Relaxed structures: amorphous Al61Si39 oxynitride with 32% N

A learned potential made each cell by melting and quenching, and set its density. DFT then relaxed only the atoms.

A cell of the glass (Al19N15O32Si13), relaxed in r2SCAN:
79
Lattice="9.7762 0 0 0 9.7762 0 0 0 9.7762" pbc="T T T"
N 9.14 6.524 0.045
Al 8.499 1.406 0.204
N 2.36 6.273 0.227
N 2.446 2.785 0.28
O 4.742 4.429 0.324
O 7.025 2.282 0.744
O 9.378 3.165 0.684
O 7.216 4.935 0.752
Al 9.131 8.574 0.811
O 9.182 0.492 1.641
N 3.848 1.048 1.557
Al 5.514 5.22 1.728
Al 8.242 6.201 1.763
Si 2.682 6.787 1.837
Al 7.839 3.538 1.866
Al 2.716 2.477 2.069
O 2.677 8.418 2.069
O 6.475 6.723 2.163
O 8.925 7.76 2.392
N 4.051 6.085 2.735
Si 3.609 9.612 2.705
O 8.779 4.887 2.819
O 6.181 4.019 2.913
O 1.62 6.014 2.877
O 1.213 1.773 3.02
Si 9.464 1.146 3.113
O 8.518 2.486 3.276
N 3.067 3.553 3.508
Al 5.562 7.108 3.646
Si 2.812 5.194 3.692
O 4.654 8.685 3.724
O 3.086 0.639 4.119
Al 8.701 8.117 4.101
Al 9.075 3.919 4.279
N 9.092 0.103 4.379
Al 2.203 2.277 4.55
O 7.128 7.361 4.611
Al 5.939 4.119 4.652
O 1.936 8.26 5.089
O 0.791 3.395 5.166
O 5.116 5.718 5.179
Al 3.543 9.014 5.242
O 9.5 6.897 5.309
N 7.723 4.49 5.436
N 2.421 5.634 5.48
Al 7.798 6.306 5.899
Si 1.306 7.027 5.87
N 5.732 2.844 5.964
Si 8.916 0.475 6.063
O 2.977 2.591 6.229
O 8.374 1.994 6.35
Si 3.96 6.096 6.371
O 4.393 0.412 6.456
Al 1.836 4.028 6.548
Si 7.315 3.229 6.613
N 4.003 7.76 6.633
O 7.832 9.202 6.626
O 0.581 0.197 6.754
Si 4.498 2.079 6.831
O 1.13 6.993 7.512
O 3.857 5.073 7.606
O 7.486 6.714 7.62
Si 4.253 9.031 7.76
Al 7.248 8.52 8.095
N 7.305 3.841 8.164
N 1.261 4.188 8.245
Al 1.217 0.057 8.356
N 4.726 2.152 8.535
O 5.603 8.795 8.562
N 3.02 0.071 8.659
Al 7.924 5.409 8.883
O 0.297 1.474 8.973
Al 3.081 4.655 9.217
Si 0.951 6.87 9.183
Al 5.997 3.26 9.348
Si 0.85 3.016 9.386
O 8.061 9.419 9.422
O 0.823 8.538 9.543
Si 3.585 1.398 9.621

A cell of the glass (Al21N15O33Si12), relaxed in r2SCAN:
81
Lattice="9.8152 0 0 0 9.8152 0 0 0 9.8152" pbc="T T T"
N 8.026 0.563 0.115
O 5.48 2.299 0.142
Al 2.632 5.952 0.101
O 5.777 5.244 0.275
Al 9.293 6.434 0.342
N 3.213 4.154 0.411
O 3.115 7.644 0.381
Al 1.543 8.574 0.521
O 8.361 3.979 0.943
O 1.106 6.216 1.062
Al 4.731 8.236 1.087
O 7.884 6.599 1.463
Si 6.436 5.733 1.613
Si 8.21 0.642 1.834
Al 5.196 1.666 1.79
N 4.565 9.783 1.973
Si 3.109 3.921 2.196
O 1.123 8.379 2.274
Al 7.728 3.451 2.444
N 5.578 7.015 2.448
N 7.021 1.739 2.511
N 9.808 1.047 2.601
O 7.971 9.069 2.591
O 1.618 3.348 2.711
N 4.253 2.869 2.809
O 6.658 4.725 2.848
N 3.145 5.534 2.788
Al 1.547 6.553 2.888
Al 7.344 7.576 2.991
Si 0.99 9.633 3.302
Si 0.507 2.447 3.412
Si 3.901 9.467 3.503
O 2.437 0.478 3.577
Si 4.265 6.547 3.595
O 9.029 3.431 3.697
N 3.379 7.918 3.885
N 0.139 6.15 3.967
Al 6.681 1.319 4.322
O 5.188 0.25 4.564
Al 4.289 2.918 4.619
O 7.604 7.356 4.758
O 0.304 9.112 4.755
Al 9.235 4.744 4.936
O 0.821 1.987 5.043
O 5.976 2.796 5.111
O 4.91 5.92 5.08
Al 9.474 7.451 5.093
O 7.976 0.956 5.328
O 3.155 4.067 5.48
O 3.514 1.682 5.721
Al 6.612 6.2 5.714
O 7.619 4.757 5.787
Al 9.534 0.677 5.869
Al 2.09 2.766 6.088
O 0.574 4.301 6.296
Al 4.788 0.63 6.386
Al 3.879 5.188 6.649
O 0.196 6.96 6.672
Al 6.604 3.285 6.779
O 4.863 8.938 7.202
O 6.057 6.663 7.285
O 5.925 1.544 7.365
Si 0.645 5.589 7.399
O 5.006 4.143 7.564
N 9.802 0.428 7.674
O 2.199 2.241 7.795
O 7.581 8.701 7.826
N 2.337 5.417 7.991
Si 6.019 8.12 7.98
N 7.665 3.139 8.248
Si 1.004 1.356 8.691
N 9.433 5.323 8.732
Si 8.758 9.343 8.747
Al 6.833 1.679 8.911
Al 1.982 3.666 8.937
Si 8.878 3.748 9.21
N 0.46 2.788 9.394
Al 4.975 3.905 9.369
O 5.772 8.109 9.557
O 9.687 8.165 9.576
O 1.748 0.349 9.714

A cell of the glass (Al19N15O32Si13), relaxed in r2SCAN:
79
Lattice="9.7762 0 0 0 9.7762 0 0 0 9.7762" pbc="T T T"
N 0.874 8.999 0.137
O 2.488 1.288 0.195
Al 6.131 1.91 0.349
Si 0.575 7.373 0.61
Al 4.749 4.788 0.814
O 7.607 1.305 0.905
O 8.79 6.848 0.86
Si 1.888 0.165 1.194
Si 4.406 7.772 1.302
O 5.899 8.425 1.442
O 1.719 4.43 1.488
O 5.266 3.138 1.596
N 3.19 8.958 1.967
N 4.387 6.181 2.072
Al 8.682 1.355 2.177
O 0.828 0.942 2.266
O 0.873 7.371 2.262
Si 6.687 8.743 2.822
Al 8.977 6.886 2.908
O 8.197 9.576 2.961
Al 1.325 4.818 3.103
Al 4.755 2.631 3.238
O 8.363 2.492 3.412
O 9.386 5.26 3.441
N 7.295 7.282 3.367
N 3.318 1.595 3.463
Si 3.819 9.745 3.461
N 5.566 9.76 3.638
Si 4.155 5.883 3.723
Al 1.547 1.757 3.816
Al 1.819 7.756 3.81
O 1.048 3.396 4.075
O 4.647 4.275 4.108
N 2.464 5.971 4.125
Al 8.953 3.764 4.389
N 0.105 7.846 4.619
N 3 8.864 4.647
Al 8.997 9.47 4.568
O 5.755 2.365 4.918
O 7.143 4.692 4.944
Al 6.815 6.475 4.85
O 5.067 6.597 4.864
O 0.448 0.929 4.959
Al 6.138 0.643 5.265
Si 5.757 3.942 5.412
N 7.837 0.297 5.957
Al 2.259 5.704 5.97
O 9.098 3.255 6.187
O 7.808 7.26 6.155
Si 9.491 7.269 6.158
Al 3.636 8.66 6.317
Al 9.257 1.504 6.387
O 0.463 5.8 6.382
O 2.743 4.191 6.54
O 5.373 9.227 6.458
O 3.083 7 6.852
N 5.366 4.287 7.015
Al 7.038 8.739 7.094
O 0.251 8.224 7.364
Al 9.513 4.45 7.494
O 3.68 2.113 7.672
Si 3.794 3.751 7.677
O 0.297 1.038 7.825
N 2.749 9.333 7.931
N 8.031 5.25 8.076
Si 0.989 9.445 8.22
Si 6.608 4.414 8.301
Al 2.854 7.39 8.567
O 7.234 8.114 8.635
O 0.844 3.936 8.709
Si 3.564 0.928 8.772
O 6.572 2.916 8.807
N 3.519 4.421 9.228
Al 7.559 6.577 9.306
N 1.559 6.425 9.43
O 4.971 0.754 9.496
O 4.237 7.521 9.523
O 6.13 5.4 9.626
Si 1.87 4.725 9.67

A cell of the glass (Al20N16O32Si13), relaxed in r2SCAN:
81
Lattice="9.8443 0 0 0 9.8443 0 0 0 9.8443" pbc="T T T"
N 5.911 3.132 0.301
N 3.96 5.474 0.299
O 9.724 9.234 0.283
N 1.349 6.775 0.498
O 6.78 6.711 0.552
O 6.797 0.226 0.732
Al 9.628 1.193 0.802
O 1.864 4.029 1.112
N 4.134 0.222 1.158
Si 2.526 5.593 1.241
Si 0.544 8.017 1.395
N 1.567 1.571 1.506
O 8.611 5.125 1.497
O 8.464 2.233 1.577
Si 5.722 0.078 1.937
Al 6.677 2.678 1.888
Si 2.649 0.28 1.978
Al 7.785 6.553 2.01
O 9.067 7.71 2.234
N 1.738 8.744 2.337
Si 1.808 3.086 2.502
Al 8.931 3.755 2.464
O 6.054 8.619 2.828
O 2.553 5.726 2.862
N 5.878 1.429 2.959
O 3.278 2.913 3.127
N 0.528 3.447 3.524
N 7.325 3.609 3.485
O 3.112 0.324 3.655
O 7.078 6.458 3.653
Al 4.328 1.783 3.88
Si 2.072 8.802 4.049
Si 7.022 4.998 4.44
Al 6.849 8.386 4.368
O 7.888 0.236 4.648
Al 7.07 1.939 4.623
O 0.623 9.249 4.642
Al 2.399 5.774 4.671
O 2.687 7.537 4.762
Al 9.727 3.81 5.23
O 5.661 4.957 5.226
O 0.738 5.636 5.412
N 5.205 1.99 5.497
O 8.274 5.024 5.544
Si 9.133 9.379 5.529
O 8.519 2.442 5.758
N 8.215 7.907 5.76
O 5.687 8.821 5.789
N 3.103 4.462 5.945
Al 4.789 3.76 6.106
Al 9.204 6.409 6.2
O 2.893 0.046 6.269
Al 4.662 0.424 6.438
O 0.762 3.21 6.778
Al 6.696 8.042 7.017
N 0.036 0.132 7.077
Si 2.115 4.082 7.22
Al 9.264 2.033 7.394
Si 1.814 9.555 7.424
O 1.639 7.937 7.723
O 5.414 3.817 7.815
O 6.277 6.663 8.012
O 1.575 5.296 8.122
N 4.989 0.568 8.21
O 7.54 1.957 8.213
N 9.238 6.904 8.205
O 7.491 9.111 8.181
Al 9.18 8.79 8.422
O 2.882 3.18 8.49
O 7.931 4.425 8.554
Si 6.766 3.351 8.704
Si 1.071 6.693 8.66
N 2.339 0.35 8.907
Al 6.604 0.597 8.904
Al 7.737 6.074 8.992
O 0.153 2.028 9.099
O 4.177 8.092 9.236
Si 3.934 9.673 9.293
Al 4.389 3.89 9.38
Al 1.887 2.043 9.468
Al 5.155 6.746 9.553

A cell of the glass (Al19N15O32Si13), relaxed in r2SCAN:
79
Lattice="9.7762 0 0 0 9.7762 0 0 0 9.7762" pbc="T T T"
O 2.69 8.082 0.24
Si 1.681 1.818 0.332
O 1.53 3.522 0.26
N 4.686 6.341 0.288
O 5.959 2.768 0.413
Si 4.354 2.892 0.508
O 8.515 3.738 0.509
N 5.658 9.309 0.52
N 3.36 1.494 0.608
Al 6.485 6.337 0.634
N 7.878 7.692 0.937
Al 3.883 9.533 0.902
O 0.233 6.103 1.003
Al 0.299 4.394 1.121
Si 3.462 7.033 1.326
Al 7.059 3.5 1.518
Si 6.845 9.024 1.697
O 4.222 3.846 1.804
O 0.926 1.697 1.898
Si 9.32 7.236 1.879
O 6.751 5.238 2.001
O 0.347 8.578 2.229
N 7.73 0.603 2.292
Al 9.54 0.443 2.397
N 3.725 8.38 2.439
N 2.711 5.971 2.461
O 0.301 4.131 2.8
Si 3.43 4.474 3.057
N 6.367 8.095 3.204
O 6.829 3.188 3.271
O 9.046 6.587 3.46
Al 6.702 1.441 3.602
Al 0.977 2.658 3.596
O 5.163 0.64 3.705
Al 6.275 4.884 3.745
Si 4.85 8.817 3.721
Al 2.787 7.288 3.829
N 2.667 3.239 3.905
O 0.039 1.106 4.108
O 4.581 5.104 4.101
Al 0.467 5.262 4.166
Al 7.681 7.498 4.372
O 1.826 6.199 4.983
N 3.819 8.246 5.042
O 0.103 3.808 5.105
O 7.022 5.933 5.147
O 8.54 8.787 5.209
O 7.456 1.448 5.302
Si 8.927 0.555 5.436
Al 3.564 2.679 5.442
O 5.334 2.924 5.669
O 3.298 1.039 5.869
Al 3.037 5.633 6.269
Si 3.445 9.314 6.441
O 2.795 3.916 6.514
Si 6.533 2.33 6.556
Al 9.34 3.143 6.587
N 9.635 1.293 6.772
Al 6.657 5.396 6.883
N 7.527 3.675 7.048
O 4.92 5.621 7.206
N 1.95 9.08 7.306
O 4.601 9.002 7.53
O 6.263 1.346 7.739
Si 1.124 0.72 7.793
O 0.194 4.142 7.913
N 2.54 5.987 8.072
O 7.404 8.624 8.109
O 1.998 2.075 8.191
Al 2.024 3.89 8.186
Al 1.75 7.664 8.491
Al 5.964 9.557 8.457
Al 8.347 4.342 8.627
N 7.421 5.964 8.647
O 0.015 7.522 8.57
Si 4.096 5.576 8.678
Si 8.247 7.532 8.88
O 3.883 3.916 8.999
O 0.708 0.614 9.442

A cell of the glass (Al21N15O33Si12), relaxed in r2SCAN:
81
Lattice="9.8152 0 0 0 9.8152 0 0 0 9.8152" pbc="T T T"
N 4.686 4.119 0.078
N 7.523 4.169 0.221
Al 6.552 7.922 0.286
Al 9.768 1.142 0.413
O 5.327 6.629 0.383
Al 2.421 8.99 0.378
Al 6.14 2.866 0.491
O 8.059 7.108 0.616
O 1.156 7.813 0.817
O 1.653 0.72 0.871
Al 8.365 5.404 1.344
Al 4.388 5.399 1.404
O 0.286 5.534 1.423
O 6.107 9.058 1.627
O 8.99 1.879 1.804
O 2.837 5.966 1.761
Si 1.369 6.597 1.938
O 3.458 9.093 1.911
O 6.032 2.092 2.177
Al 2.368 1.146 2.425
Si 4.83 8.537 2.608
N 3.377 2.602 2.747
O 5.277 4.54 2.736
Al 6.624 0.531 2.856
Si 4.937 2.96 3.14
O 5.168 7.045 3.08
N 7.972 5.357 3.157
Si 9.219 1.695 3.395
N 1.362 7.232 3.542
N 8.153 0.34 3.743
N 1.084 1.535 3.72
Al 6.276 5.717 3.704
O 5.196 9.602 3.824
O 0.956 4.487 4.054
Al 2.305 3.197 4.17
Si 9.065 4.681 4.287
N 8.678 2.963 4.519
Al 1.975 5.854 4.58
O 5.408 2.705 4.667
O 3.367 4.876 4.812
Si 1.378 8.201 4.955
N 2.592 9.324 5.212
Si 8.279 9.466 5.296
O 6.033 5.372 5.431
O 0.046 9.048 5.431
Al 1.656 1.061 5.466
Al 4.373 9.44 5.504
N 2.914 2.332 5.669
N 9.002 5.629 5.735
O 7.298 8.286 5.74
Si 4.547 2.273 6.07
Si 8.673 2.382 6.135
N 1.708 6.907 6.14
Al 4.426 4.969 6.215
O 8.019 0.898 6.336
O 4.659 7.902 6.336
N 5.139 0.806 6.632
O 0.453 1.989 6.555
Al 7.445 5.132 6.567
Si 0.378 6.031 6.922
Al 6.281 7.829 7.055
N 8.021 3.502 7.224
N 4.818 3.499 7.267
Al 3.163 7.471 7.299
O 1.091 4.705 7.486
O 3.983 5.93 7.681
Al 1.151 3.043 7.843
O 6.655 6.21 7.776
O 9.609 6.947 8.103
Al 5.972 0.775 8.249
O 2.936 8.513 8.648
O 6.328 8.826 8.568
O 2.536 2.595 8.701
Si 4.058 2.99 8.761
Al 5.348 5.474 8.789
Si 8.173 3.146 8.872
O 9.718 2.568 9.102
O 7.215 1.793 9.151
O 4.862 1.659 9.384
O 9.186 9.515 9.528
Al 9.472 7.83 9.58
